Relaxed structures from a DFT study of these cases:
- HfCl4 adsorbed on a full inhibitor layer of bis(dimethylamino)dimethylsilane (bound by SiMe2(NMe2)2 + H* → SiC4H12N* + C2H7N; 3.1 per nm²) on amorphous Ta2O5 with 4.7 OH per nm²
- the reaction O-H* + HfCl4 → O-HfCl3* + HCl at a full inhibitor layer of bis(dimethylamino)dimethylsilane (bound by SiMe2(NMe2)2 + H* → SiC4H12N* + C2H7N; 3.1 per nm²) on amorphous Ta2O5 with 4.7 OH per nm²
- the reaction O-[C4H12NSi]* + HfCl4 → O-HfCl3* + [C4H12NSi]Cl at a full inhibitor layer of bis(dimethylamino)dimethylsilane (bound by SiMe2(NMe2)2 + H* → SiC4H12N* + C2H7N; 3.1 per nm²) on amorphous Ta2O5 with 4.7 OH per nm²
- the reaction O-H* + HfCl4 → O-HfCl3* + HCl at a full inhibitor layer of bis(dimethylamino)dimethylsilane (bound by SiMe2(NMe2)2 + H* → SiC4H12N* + C2H7N; 3.1 per nm²), less one molecule per cell, on amorphous Ta2O5 with 4.7 OH per nm²
- the reaction O-[C4H12NSi]* + HfCl4 → O-HfCl3* + [C4H12NSi]Cl at a full inhibitor layer of bis(dimethylamino)dimethylsilane (bound by SiMe2(NMe2)2 + H* → SiC4H12N* + C2H7N; 3.1 per nm²), less one molecule per cell, on amorphous Ta2O5 with 4.7 OH per nm²

They can include metastable forms and reference structures, such as a clean host or a free molecule. Learned potentials proposed many of the starting structures, and made any amorphous part.

A slab (C16Cl4H56HfN4O66Si4Ta24), relaxed in r2SCAN+rVV10 with the first 49 atoms held:
175
Lattice="11.1278 0 0 -0.443 11.4116 0 0 0 32.5" pbc="T T F"
H 3.724 9.519 6
H 2.882 7.387 6.176
O 2.842 9.295 6.318
O 2.924 6.495 6.567
H 0.595 9.244 6.573
H 1.854 0.684 7.546
O 0.745 9.534 7.479
H 6.773 5.905 7.679
O 9.882 7.999 7.74
O 7.698 6.181 7.752
O 4.599 10.291 7.785
O 2.536 0.328 8.125
O 4.84 5.154 8.054
Ta 2.679 9.712 8.248
Ta 3.183 6.081 8.387
O 7.596 0.341 8.471
O 9.711 10.951 8.577
H 5.228 4.593 8.747
O 1.61 5.16 8.701
O 10.525 2.332 8.774
O 10.202 5.142 8.752
Ta 9.133 6.652 8.841
O 3.209 7.957 8.753
Ta 5.841 0.005 9.033
O 1.934 2.64 8.963
Ta 10.502 9.309 9.037
O 4.866 1.625 9.154
Ta 9.224 1.087 9.33
Ta 0.371 3.85 9.551
O 7.918 2.576 9.663
O 1.227 9.525 9.707
Ta 3.028 1.444 9.814
O 8.508 8.423 9.819
O 3.427 10.754 9.916
O -0.254 7.551 10.129
O 3.652 5.793 10.381
O 8.093 5.995 10.474
O 5.946 4.169 10.618
O 5.814 10.594 10.649
Ta 7.89 4.029 10.814
O 9.86 3.814 10.904
O 9.649 0.663 11.041
O 5.704 8.032 10.97
O 10.435 9.963 11.014
O 1.763 1.004 11.234
O 3.557 2.826 11.165
O 1.224 3.877 11.188
Ta 7.494 7.897 11.373
O 2.809 8.551 11.393
Ta 4.335 4.613 11.547
Ta 0.816 8.469 11.531
Ta 4.385 9.505 11.618
Ta 0.22 0.009 12.225
O 1.285 6.74 12.364
O -0.045 2.03 12.549
O 7.75 9.388 12.464
O 3.793 11.202 12.518
O 8.004 3.538 12.59
Ta 1.947 2.71 12.72
O 1.015 10.007 12.701
O 10.31 8.087 12.782
O 5.387 5.529 12.859
Ta 10.055 3.603 12.972
O 2.939 4.601 12.966
O 9.994 5.446 12.951
O 7.728 6.815 12.983
O 4.795 8.951 13.35
O 3.534 2.307 13.743
O 9.702 11.102 13.693
O 1.619 0.871 13.761
O 0.793 3.923 13.826
Ta 1.745 5.894 13.934
Ta 3.48 0.356 14.085
Ta 9.662 6.982 14.097
Ta 8.194 10.144 14.196
O 6.711 11.249 14.21
Ta 6.518 5.926 14.309
O 2.981 7.147 14.438
O 9.408 3.137 14.716
O 0.18 6.563 14.949
O 8.619 8.417 14.935
O 2.891 10.062 14.99
O 8.338 5.624 15.12
O 6.244 4.243 15.203
Ta 4.119 8.605 15.222
O 5.617 7.143 15.28
O 4.838 0.781 15.431
H 3.299 4.142 15.469
H -0.009 9.939 15.578
O 2.607 4.766 15.732
Ta 7.953 3.625 15.817
O 5.468 9.703 16.012
Ta 6.468 0.134 16.097
H 10.774 1.508 16.071
O 7.352 1.913 16.153
O 8.123 10.761 16.214
H -0.137 4.437 16.445
H 2.853 5.17 16.62
C -0.296 9.779 16.621
H 10.616 8.72 16.762
O 3.44 8.039 16.923
C 10.593 1.223 17.111
H 5.278 5.826 17.207
H 8.969 7.096 17.229
H 0.598 10.009 17.212
Si 9.462 10.91 17.204
H 3.609 2.04 17.547
C 0.039 4.663 17.498
H 0.693 5.535 17.52
H 0.425 1.291 17.631
H 9.912 1.95 17.559
O 8.403 4.125 17.559
H 4.797 4.168 17.601
H 3.125 0.385 17.85
H 0.589 3.818 17.91
O 6.07 0.235 17.966
C 4.82 5.198 17.971
N 3.455 5.668 18.249
C 3.499 1.293 18.336
C 8.993 6.764 18.269
H 7.31 9.39 18.279
Si 9.573 5.011 18.38
Si 3.352 7.43 18.419
H 7.97 6.851 18.639
H 0.892 7.359 18.649
H 6.471 3.007 18.847
H 9.619 7.457 18.833
N 8.941 10.597 18.81
H 5.452 5.215 18.869
H 5.735 7.704 18.903
H 2.743 1.637 19.044
Si 5.147 0.935 19.144
H 2.861 3.826 19.074
H 1.542 8.927 19.092
C 1.71 7.852 19.178
C 7.811 9.769 19.169
C 2.874 4.887 19.333
C 4.816 8.035 19.391
H 4.847 9.128 19.416
H 11.032 0.185 19.648
H 1.856 5.204 19.554
C 6.133 2.414 19.697
H 10.964 2.913 19.696
H 7.071 10.335 19.745
H 8.122 8.911 19.78
C 9.776 10.928 19.942
N 9.678 4.546 20.029
H 2.417 10.854 19.986
H 7.04 2.084 20.213
H 1.646 7.587 20.235
H 3.48 4.979 20.256
H 5.576 3.06 20.381
C 10.242 3.271 20.43
H 4.824 7.662 20.419
H 10.225 10.032 20.4
H 9.471 2.495 20.546
N 4.384 11.366 20.524
H 9.641 0.026 20.726
H 8.369 6.034 20.74
C 3.125 10.709 20.8
H 3.256 9.629 20.943
C 8.755 5.056 21.028
H 7.9 4.383 21.185
H 6.693 0.308 21.434
H 10.759 3.37 21.393
C 5.315 11.193 21.62
H 2.668 11.102 21.719
H 5.557 10.132 21.775
Cl 2.906 2.513 22.015
H 9.269 5.171 21.991
Cl 1.298 5.905 22.549
H 5.334 0.165 22.56
Cl 5.122 5.563 22.591
Hf 3.096 4.555 23.06
Cl 3.034 4.166 25.324

A slab (C16Cl4H56HfN4O66Si4Ta24), relaxed in r2SCAN+rVV10 with the first 49 atoms held:
175
Lattice="11.1278 0 0 -0.443 11.4116 0 0 0 32.5" pbc="T T F"
H 3.724 9.519 6
H 2.882 7.387 6.176
O 2.842 9.295 6.318
O 2.924 6.495 6.567
H 0.595 9.244 6.573
H 1.854 0.684 7.546
O 0.745 9.534 7.479
H 6.773 5.905 7.679
O 9.882 7.999 7.74
O 7.698 6.181 7.752
O 4.599 10.291 7.785
O 2.536 0.328 8.125
O 4.84 5.154 8.054
Ta 2.679 9.712 8.248
Ta 3.183 6.081 8.387
O 7.596 0.341 8.471
O 9.711 10.951 8.577
H 5.228 4.593 8.747
O 1.61 5.16 8.701
O 10.525 2.332 8.774
O 10.202 5.142 8.752
Ta 9.133 6.652 8.841
O 3.209 7.957 8.753
Ta 5.841 0.005 9.033
O 1.934 2.64 8.963
Ta 10.502 9.309 9.037
O 4.866 1.625 9.154
Ta 9.224 1.087 9.33
Ta 0.371 3.85 9.551
O 7.918 2.576 9.663
O 1.227 9.525 9.707
Ta 3.028 1.444 9.814
O 8.508 8.423 9.819
O 3.427 10.754 9.916
O -0.254 7.551 10.129
O 3.652 5.793 10.381
O 8.093 5.995 10.474
O 5.946 4.169 10.618
O 5.814 10.594 10.649
Ta 7.89 4.029 10.814
O 9.86 3.814 10.904
O 9.649 0.663 11.041
O 5.704 8.032 10.97
O 10.435 9.963 11.014
O 1.763 1.004 11.234
O 3.557 2.826 11.165
O 1.224 3.877 11.188
Ta 7.494 7.897 11.373
O 2.809 8.551 11.393
Ta 4.334 4.613 11.547
Ta 0.816 8.468 11.533
Ta 4.385 9.505 11.617
Ta 0.221 0.009 12.224
O 1.29 6.743 12.375
O -0.045 2.031 12.549
O 7.75 9.387 12.467
O 3.791 11.203 12.515
O 8.005 3.541 12.591
Ta 1.947 2.711 12.721
O 1.018 10.009 12.699
O 10.314 8.088 12.786
O 5.387 5.538 12.851
Ta 10.056 3.604 12.971
O 2.94 4.601 12.969
O 9.998 5.448 12.951
O 7.734 6.815 12.981
O 4.793 8.952 13.349
O 3.533 2.305 13.745
O 9.705 11.1 13.696
O 1.616 0.871 13.761
O 0.795 3.922 13.829
Ta 1.747 5.892 13.944
Ta 3.477 0.353 14.082
Ta 9.664 6.981 14.1
Ta 8.196 10.145 14.197
O 6.718 11.256 14.207
Ta 6.52 5.927 14.301
O 2.98 7.147 14.452
O 9.409 3.137 14.716
O 8.625 8.418 14.939
O 0.179 6.557 14.958
O 2.892 10.063 14.993
O 8.337 5.626 15.117
O 6.244 4.236 15.18
Ta 4.122 8.606 15.224
O 5.62 7.145 15.273
O 4.842 0.781 15.419
H 3.268 4.122 15.481
H 0.009 9.957 15.61
O 2.597 4.768 15.745
Ta 7.948 3.623 15.807
O 5.481 9.702 16.003
Ta 6.467 0.134 16.094
H 10.774 1.507 16.07
O 7.354 1.912 16.157
O 8.12 10.762 16.218
H -0.124 4.399 16.504
H 2.862 5.168 16.636
C -0.298 9.787 16.647
H 10.607 8.727 16.772
O 3.462 8.052 16.936
C 10.584 1.232 17.111
H 5.305 5.871 17.176
H 8.996 7.111 17.232
Si 9.454 10.919 17.212
H 0.584 10.007 17.259
H 9.898 1.962 17.544
H 3.589 2.056 17.484
H 0.412 1.307 17.637
O 8.38 4.135 17.55
H 4.86 4.199 17.553
C 0.027 4.647 17.556
H 0.682 5.518 17.576
H 3.099 0.396 17.754
C 4.863 5.225 17.934
O 6.042 0.236 17.958
H 0.568 3.812 18
N 3.49 5.661 18.226
C 3.459 1.298 18.26
C 8.987 6.775 18.271
H 7.28 9.429 18.3
Si 9.538 5.014 18.388
Si 3.358 7.416 18.42
H 7.954 6.876 18.611
H 0.897 7.317 18.605
H 5.499 5.243 18.83
N 8.927 10.619 18.82
H 6.419 3.006 18.86
H 9.608 7.456 18.855
H 2.683 1.636 18.951
H 5.73 7.71 18.967
Si 5.084 0.934 19.109
H 2.973 3.811 19.08
H 1.52 8.878 19.104
C 1.7 7.804 19.161
C 7.796 9.796 19.186
C 2.958 4.872 19.339
C 4.794 8.027 19.433
H 4.814 9.119 19.469
H 1.931 5.155 19.565
H 11.038 0.183 19.65
C 6.055 2.409 19.697
H 10.833 2.882 19.729
H 8.109 8.929 19.785
H 7.069 10.362 19.779
H 2.34 10.842 19.875
C 9.775 10.936 19.947
N 9.569 4.534 20.04
H 6.942 2.072 20.24
H 1.623 7.508 20.209
H 3.563 4.995 20.251
H 5.476 3.049 20.367
C 10.088 3.249 20.435
H 10.217 10.033 20.398
H 9.305 2.484 20.534
H 4.779 7.645 20.458
N 4.283 11.366 20.481
H 9.653 0.038 20.738
H 8.27 6.04 20.725
C 3.015 10.709 20.719
H 3.145 9.633 20.881
C 8.59 5.034 20.992
H 7.701 4.39 21.05
H 6.565 0.306 21.445
H 10.572 3.321 21.425
H 2.522 11.115 21.613
C 5.179 11.196 21.606
Cl 2.484 2.479 21.842
H 5.41 10.135 21.775
H 9.034 5.08 21.993
Cl 0.791 5.847 22.408
H 5.172 0.177 22.53
Hf 1.422 3.848 23.364
Cl 10.758 2.78 24.346
Cl 2.95 4.331 25.014

A slab (C16H56N4O66Si4Ta24), relaxed in r2SCAN+rVV10 with the first 49 atoms held:
170
Lattice="11.1278 0 0 -0.443 11.4116 0 0 0 30" pbc="T T F"
H 3.724 9.519 6
H 2.882 7.387 6.176
O 2.842 9.295 6.318
O 2.924 6.495 6.567
H 0.595 9.244 6.573
H 1.854 0.684 7.546
O 0.745 9.534 7.479
H 6.773 5.905 7.679
O 9.882 7.999 7.74
O 7.698 6.181 7.752
O 4.599 10.291 7.785
O 2.536 0.328 8.125
O 4.84 5.154 8.054
Ta 2.679 9.712 8.248
Ta 3.183 6.081 8.387
O 7.596 0.341 8.471
O 9.711 10.951 8.577
H 5.228 4.593 8.747
O 1.61 5.16 8.701
O 10.525 2.332 8.774
O 10.202 5.142 8.752
Ta 9.133 6.652 8.841
O 3.209 7.957 8.753
Ta 5.841 0.005 9.033
O 1.934 2.64 8.963
Ta 10.502 9.309 9.037
O 4.866 1.625 9.154
Ta 9.224 1.087 9.33
Ta 0.371 3.85 9.551
O 7.918 2.576 9.663
O 1.227 9.525 9.707
Ta 3.028 1.444 9.814
O 8.508 8.423 9.819
O 3.427 10.754 9.916
O -0.254 7.551 10.129
O 3.652 5.793 10.381
O 8.093 5.995 10.474
O 5.946 4.169 10.618
O 5.814 10.594 10.649
Ta 7.89 4.029 10.814
O 9.86 3.814 10.904
O 9.649 0.663 11.041
O 5.704 8.032 10.97
O 10.435 9.963 11.014
O 1.763 1.004 11.234
O 3.557 2.826 11.165
O 1.224 3.877 11.188
Ta 7.494 7.897 11.373
O 2.809 8.551 11.393
Ta 4.336 4.61 11.546
Ta 0.815 8.471 11.531
Ta 4.382 9.514 11.618
Ta 0.23 0.014 12.215
O 1.272 6.737 12.361
O 7.762 9.399 12.443
O 3.813 11.232 12.507
O -0.051 2.036 12.562
O 8.003 3.512 12.585
Ta 1.938 2.729 12.72
O 1.012 10.007 12.699
O 10.304 8.087 12.793
O 2.918 4.622 12.93
O 5.379 5.492 12.899
Ta 10.037 3.603 12.988
O 9.952 5.448 12.953
O 7.693 6.827 13.004
O 4.778 8.963 13.349
O 1.646 0.889 13.75
O 3.541 2.361 13.748
O 9.723 11.109 13.69
O 0.788 3.938 13.827
Ta 1.748 5.9 13.929
Ta 3.514 0.409 14.075
Ta 9.645 6.981 14.102
Ta 8.212 10.149 14.172
O 6.72 11.253 14.179
Ta 6.482 5.949 14.352
O 2.94 7.191 14.445
O 9.401 3.191 14.746
O 0.164 6.531 14.948
O 8.605 8.431 14.931
O 2.887 10.123 14.96
O 8.311 5.655 15.156
Ta 4.082 8.649 15.227
H 3.461 4.119 15.3
O 6.239 4.276 15.284
O 5.551 7.152 15.317
O 4.862 0.824 15.439
H 0.031 9.958 15.539
O 2.793 4.749 15.61
Ta 7.962 3.673 15.873
H 10.952 1.433 15.996
O 5.456 9.729 15.992
Ta 6.503 0.155 16.057
O 7.373 1.946 16.139
O 8.156 10.799 16.169
H 3.091 5.181 16.465
C -0.272 9.789 16.577
H 10.612 8.735 16.699
O 3.282 8.188 16.905
C 10.677 1.235 17.036
H 1.036 6.23 17.186
H 0.62 9.993 17.182
Si 9.501 10.941 17.153
H 10.135 6.449 17.252
H 10.007 2.028 17.368
H 0.467 1.303 17.629
O 8.421 4.114 17.639
H 1.249 4.533 17.625
H 8.586 7.225 17.564
H 3.359 1.342 17.746
O 6.21 0.2 17.943
C 1.422 5.562 17.956
C 9.424 6.706 18.038
N 2.858 5.805 18.147
H 7.4 9.341 18.12
H 2.817 11.093 18.298
H 5.673 3.155 18.407
Si 3.205 7.524 18.38
C 3.507 0.698 18.618
H 5.656 7.501 18.582
H 9.902 7.41 18.719
H 3.253 3.847 18.797
H 0.853 8.172 18.832
N 8.949 10.614 18.751
Si 8.805 5.168 18.858
H 0.854 5.712 18.876
C 7.908 9.643 19.036
Si 5.289 0.83 19.149
C 3.38 4.878 19.145
C 4.83 7.833 19.212
C 5.876 2.583 19.315
H 4.44 5.05 19.313
H 6.406 5.613 19.276
C 1.807 8.291 19.348
H 4.936 8.918 19.317
H 2.798 1.006 19.391
H 9.409 2.43 19.375
H 6.958 2.596 19.458
H 8.321 8.743 19.513
H 1.967 9.362 19.485
H 11.052 0.146 19.624
H 7.147 10.057 19.703
N 10.004 4.396 19.831
C 7.302 5.532 19.888
C 9.822 10.845 19.882
H 2.857 4.965 20.112
C 9.875 2.995 20.182
H 5.414 3.098 20.16
H 4.934 7.384 20.201
H 10.309 9.918 20.226
H 1.718 7.838 20.341
H 10.864 2.558 20.366
H 7.43 6.487 20.406
H 7.129 4.758 20.637
N 5.515 0.031 20.655
H 10.624 6.226 20.668
H 9.268 11.258 20.736
H 3.176 10.558 20.768
H 7.469 0.772 20.862
C 10.56 5.166 20.927
H 9.276 2.845 21.097
H 0.448 4.822 21.163
C 4.055 10.724 21.387
C 6.686 0.306 21.462
H 4.421 9.741 21.717
H 9.961 5.08 21.848
H 6.658 10.791 21.88
H 6.456 0.977 22.305
H 3.737 11.273 22.286

A slab (C16H56N4O66Si4Ta24), relaxed in r2SCAN+rVV10 with the first 49 atoms held:
170
Lattice="11.1278 0 0 -0.443 11.4116 0 0 0 30" pbc="T T F"
H 3.724 9.519 6
H 2.882 7.387 6.176
O 2.842 9.295 6.318
O 2.924 6.495 6.567
H 0.595 9.244 6.573
H 1.854 0.684 7.546
O 0.745 9.534 7.479
H 6.773 5.905 7.679
O 9.882 7.999 7.74
O 7.698 6.181 7.752
O 4.599 10.291 7.785
O 2.536 0.328 8.125
O 4.84 5.154 8.054
Ta 2.679 9.712 8.248
Ta 3.183 6.081 8.387
O 7.596 0.341 8.471
O 9.711 10.951 8.577
H 5.228 4.593 8.747
O 1.61 5.16 8.701
O 10.525 2.332 8.774
O 10.202 5.142 8.752
Ta 9.133 6.652 8.841
O 3.209 7.957 8.753
Ta 5.841 0.005 9.033
O 1.934 2.64 8.963
Ta 10.502 9.309 9.037
O 4.866 1.625 9.154
Ta 9.224 1.087 9.33
Ta 0.371 3.85 9.551
O 7.918 2.576 9.663
O 1.227 9.525 9.707
Ta 3.028 1.444 9.814
O 8.508 8.423 9.819
O 3.427 10.754 9.916
O -0.254 7.551 10.129
O 3.652 5.793 10.381
O 8.093 5.995 10.474
O 5.946 4.169 10.618
O 5.814 10.594 10.649
Ta 7.89 4.029 10.814
O 9.86 3.814 10.904
O 9.649 0.663 11.041
O 5.704 8.032 10.97
O 10.435 9.963 11.014
O 1.763 1.004 11.234
O 3.557 2.826 11.165
O 1.224 3.877 11.188
Ta 7.494 7.897 11.373
O 2.809 8.551 11.393
Ta 4.337 4.614 11.548
Ta 0.817 8.477 11.531
Ta 4.386 9.503 11.633
Ta 0.218 0.015 12.221
O 1.293 6.749 12.374
O 7.754 9.396 12.446
O -0.045 2.038 12.547
O 3.795 11.212 12.517
O 8.01 3.536 12.589
Ta 1.946 2.71 12.714
O 1.015 10.012 12.699
O 10.32 8.092 12.8
O 2.929 4.605 12.939
O 5.385 5.506 12.888
O 9.992 5.46 12.947
Ta 10.058 3.615 12.967
O 7.716 6.819 12.991
O 4.766 8.944 13.368
O 9.693 11.119 13.679
O 1.617 0.872 13.751
O 3.513 2.329 13.777
O 0.803 3.926 13.831
Ta 1.737 5.884 13.929
Ta 3.477 0.354 14.085
Ta 9.658 6.985 14.109
Ta 8.188 10.152 14.18
O 6.684 11.23 14.191
Ta 6.509 5.939 14.335
O 2.969 7.115 14.499
O 9.424 3.158 14.709
O 8.593 8.426 14.919
O 0.174 6.532 14.96
O 2.887 10.07 14.986
O 8.338 5.639 15.127
H 3.276 3.94 15.305
O 6.269 4.265 15.255
O 5.597 7.15 15.312
Ta 4.098 8.6 15.271
O 4.841 0.795 15.41
H -0.077 9.919 15.431
O 2.729 4.662 15.665
Ta 7.995 3.646 15.833
H 10.939 1.434 15.85
Ta 6.468 0.148 16.081
O 7.385 1.93 16.122
O 5.44 9.723 16.057
O 8.133 10.797 16.181
H 3.282 5.156 16.289
C -0.292 9.808 16.498
H 10.628 8.76 16.703
C 10.712 1.26 16.905
O 3.363 8.077 16.952
H 0.641 10.064 17.009
Si 9.517 10.983 17.108
H 10.077 2.071 17.257
H 5.391 3.255 17.349
H 10.153 6.54 17.278
H 8.59 7.373 17.339
H 0.533 1.317 17.448
H 3.848 2.446 17.482
H 1.379 6.222 17.488
O 8.546 4.111 17.564
O 6.071 0.345 17.94
C 9.327 6.828 17.935
C 4.689 2.83 18.067
H 1.666 4.667 18.28
H 7.439 9.466 18.265
C 1.648 5.752 18.438
H 6.227 5.87 18.519
Si 3.262 7.914 18.576
H 4.325 3.642 18.699
Si 8.631 5.301 18.722
H 9.732 7.516 18.681
N 9.023 10.755 18.739
H 0.893 8.655 18.823
N 2.952 6.229 18.891
H 5.709 7.994 18.865
Si 5.498 1.454 19.029
H 2.018 10.01 18.982
H 4.941 9.557 19.099
C 7.985 9.831 19.134
H 10.077 2.829 19.185
H 0.845 5.969 19.158
C 1.861 8.957 19.227
H 2.64 1.762 19.263
H 7.735 2.425 19.33
C 6.898 5.58 19.334
C 4.855 8.49 19.322
H 11.037 0.492 19.528
H 8.39 8.963 19.677
H 6.499 4.671 19.786
H 7.256 10.318 19.795
C 9.844 11.181 19.851
C 7.004 1.964 19.997
N 9.674 4.729 19.957
N 4.313 0.787 20.086
C 10.282 3.426 20.07
H 6.863 6.374 20.085
C 2.94 1.241 20.171
H 0.247 3.51 20.179
H 3.208 4.614 20.212
C 3.261 5.709 20.213
H 2.259 0.393 20.313
H 1.812 8.874 20.318
H 10.373 10.337 20.322
H 7.486 1.087 20.435
H 4.91 8.362 20.405
H 4.27 5.993 20.512
H 9.675 0.25 20.626
H 6.779 2.662 20.807
H 9.902 2.876 20.943
H 2.783 1.926 21.021
H 2.554 6.059 20.986
H 9.43 6.542 20.996
C 9.882 5.556 21.125
H 5.277 11.053 21.148
C 4.249 11.408 21.24
H -0.174 5.707 21.318
H 3.605 10.526 21.337
H 9.444 5.106 22.028
H 4.613 0.572 22.175

A slab (C16Cl3H55HfN4O66Si4Ta24), relaxed in r2SCAN+rVV10 with the first 49 atoms held:
173
Lattice="11.1278 0 0 -0.443 11.4116 0 0 0 32.5" pbc="T T F"
H 3.724 9.519 6
H 2.882 7.387 6.176
O 2.842 9.295 6.318
O 2.924 6.495 6.567
H 0.595 9.244 6.573
H 1.854 0.684 7.546
O 0.745 9.534 7.479
H 6.773 5.905 7.679
O 9.882 7.999 7.74
O 7.698 6.181 7.752
O 4.599 10.291 7.785
O 2.536 0.328 8.125
O 4.84 5.154 8.054
Ta 2.679 9.712 8.248
Ta 3.183 6.081 8.387
O 7.596 0.341 8.471
O 9.711 10.951 8.577
H 5.228 4.593 8.747
O 1.61 5.16 8.701
O 10.525 2.332 8.774
O 10.202 5.142 8.752
Ta 9.133 6.652 8.841
O 3.209 7.957 8.753
Ta 5.841 0.005 9.033
O 1.934 2.64 8.963
Ta 10.502 9.309 9.037
O 4.866 1.625 9.154
Ta 9.224 1.087 9.33
Ta 0.371 3.85 9.551
O 7.918 2.576 9.663
O 1.227 9.525 9.707
Ta 3.028 1.444 9.814
O 8.508 8.423 9.819
O 3.427 10.754 9.916
O -0.254 7.551 10.129
O 3.652 5.793 10.381
O 8.093 5.995 10.474
O 5.946 4.169 10.618
O 5.814 10.594 10.649
Ta 7.89 4.029 10.814
O 9.86 3.814 10.904
O 9.649 0.663 11.041
O 5.704 8.032 10.97
O 10.435 9.963 11.014
O 1.763 1.004 11.234
O 3.557 2.826 11.165
O 1.224 3.877 11.188
Ta 7.494 7.897 11.373
O 2.809 8.551 11.393
Ta 4.334 4.599 11.535
Ta 0.804 8.472 11.526
Ta 4.376 9.524 11.602
Ta 0.219 0.017 12.22
O 1.244 6.713 12.303
O 7.737 9.381 12.475
O -0.054 2.045 12.576
O 7.979 3.507 12.586
O 3.77 11.168 12.559
Ta 1.939 2.724 12.733
O 10.256 8.057 12.737
O 0.975 9.987 12.726
O 5.394 5.495 12.844
O 2.947 4.592 12.98
O 9.943 5.401 12.985
O 7.72 6.805 12.99
Ta 9.988 3.565 13.06
O 4.85 8.977 13.339
O 9.647 11.137 13.645
O 3.573 2.263 13.667
O 1.618 0.87 13.754
O 0.806 3.936 13.868
Ta 1.753 5.905 13.874
Ta 3.474 0.374 14.125
Ta 9.629 6.976 14.08
Ta 8.186 10.146 14.201
Ta 6.523 5.883 14.292
O 2.995 7.211 14.258
O 6.636 11.167 14.251
O 9.329 3.164 14.791
O 0.174 6.594 14.854
O 8.666 8.453 14.967
O 2.889 10.014 14.993
Ta 4.154 8.596 15.13
O 6.232 4.2 15.206
O 8.299 5.636 15.187
O 5.634 7.147 15.192
H 0.462 0.197 15.534
O 4.785 0.738 15.536
H -0.075 9.864 15.761
Ta 7.855 3.65 15.97
O 2.488 5.433 15.987
Ta 6.455 0.1 16.135
O 7.281 1.907 16.118
O 5.4 9.67 16.083
H 2.989 6.276 16.213
O 8.129 10.837 16.189
C -0.145 10.825 16.271
H 0.92 7.992 16.505
H 10.186 2.109 16.765
Cl 2.009 2.456 16.816
O 3.513 7.68 16.82
H 0.675 10.888 16.987
Si 9.418 11.167 17.196
Cl 10.442 4.76 17.322
H 7.37 6.891 17.28
H 10.651 7.274 17.318
C 0.459 7.806 17.471
H 2.35 10.202 17.497
Hf 1.602 4.659 17.555
H 5.746 6.289 17.559
H 7.99 8.888 17.624
C 9.924 1.54 17.658
O 7.712 4.075 17.818
O 6.387 0.05 18.046
H 0.236 8.76 17.953
H 8.985 1.895 18.072
C 6.665 6.604 18.061
N 1.378 7.005 18.336
Si 2.924 7.965 18.312
H 10.715 1.733 18.386
C 2.622 9.779 18.463
H 4.76 2.394 18.635
H 6.418 7.488 18.638
C 8.442 9.022 18.604
N 9.208 10.238 18.623
H 3.584 10.208 18.748
H 9.051 8.133 18.825
H 3.687 1.065 18.991
Si 7.306 5.161 19.006
H 1.882 10.074 19.208
H 7.625 9.052 19.335
C 4.539 1.626 19.38
Si 6.026 0.543 19.581
H 4.363 6.397 19.62
H 10.868 6.6 19.603
H 7.761 2.286 19.671
H 9.63 3.639 19.723
Cl 2.413 4.244 19.733
H 5.059 4.276 19.678
C 0.753 7.004 19.686
C 3.962 7.399 19.732
H 4.786 8.107 19.85
C 9.958 10.463 19.833
H 10.539 11.385 19.771
N 8.705 5.512 19.984
H 10.659 9.641 20.04
H 8.418 0.729 20.133
H 0.678 8.028 20.07
C 7.55 1.38 20.236
C 6.006 4.505 20.161
H 4.23 2.123 20.299
H 1.328 6.406 20.384
C 9.486 4.394 20.495
H 6.329 3.62 20.706
H 7.792 7.273 20.7
H 3.376 7.423 20.653
H 9.306 10.543 20.715
N 5.176 10.695 20.705
H 10.478 4.736 20.815
H 5.81 5.287 20.902
H 3.137 11.197 20.867
C 8.472 6.489 21.038
H 7.175 10.111 21.001
H 7.442 1.646 21.291
H 9.412 6.974 21.332
H 9.009 3.913 21.363
C 3.91 10.667 21.415
C 6.205 10.038 21.487
H 5.979 8.971 21.625
H 3.571 9.634 21.565
H 8.042 6.032 21.943
H 3.998 11.127 22.411
H 6.299 10.481 22.491
